Relaxed structures: RbSn2AsBr2

Shear strain was applied to RbSn2AsBr2 between [1-100] and [11-20]. The strain is the decrease of the right angle between them, in hundredths of a radian. Indices refer to the conventional cell of the ordered crystal (P-6m2). Only the atoms relaxed in the strained cells.

RbSn2AsBr2 (P-6m2), relaxed in LAK (VASP):
{"group": "P-6m2", "cell": {"a": 4.34, "c": 12.58}, "sites": [["As", "1c", "1/3", "2/3", 0], ["Br", "2g", 0, 0, 0.3209], ["Rb", "1f", "2/3", "1/3", 0.5], ["Sn", "2i", "2/3", "1/3", 0.1355]]}

RbSn2AsBr2 (P-6m2), +0.75% shear strain between [1-100] and [11-20], relaxed in PBEsol (GPAW):
{"group": "Pm", "cell": {"a": 4.187, "b": 12.204, "c": 4.201, "beta": 119.68}, "sites": [["As", "1a", 0.3333, 0, 0.6686], ["Br", "2c", 0, 0.315, 0.9977], ["Rb", "1b", 0.6666, 0.5, 0.3334], ["Sn", "2c", 0.6667, 0.1368, 0.3346]]}

RbSn2AsBr2 (P-6m2), +1.5% shear strain between [1-100] and [11-20], relaxed in PBEsol (GPAW):
{"group": "Pm", "cell": {"a": 4.173, "b": 12.204, "c": 4.201, "beta": 119.35}, "sites": [["As", "1a", 0.3333, 0, 0.6706], ["Br", "2c", 0, 0.315, 0.9955], ["Rb", "1b", 0.6666, 0.5, 0.3335], ["Sn", "2c", 0.6667, 0.1368, 0.3358]]}

RbSn2AsBr2 (P-6m2), +2.25% shear strain between [1-100] and [11-20], relaxed in PBEsol (GPAW):
{"group": "Pm", "cell": {"a": 4.16, "b": 12.204, "c": 4.201, "beta": 119.03}, "sites": [["As", "1a", 0.3332, 0, 0.6725], ["Br", "2c", 0, 0.315, 0.9932], ["Rb", "1b", 0.6664, 0.5, 0.3335], ["Sn", "2c", 0.6668, 0.1368, 0.3371]]}
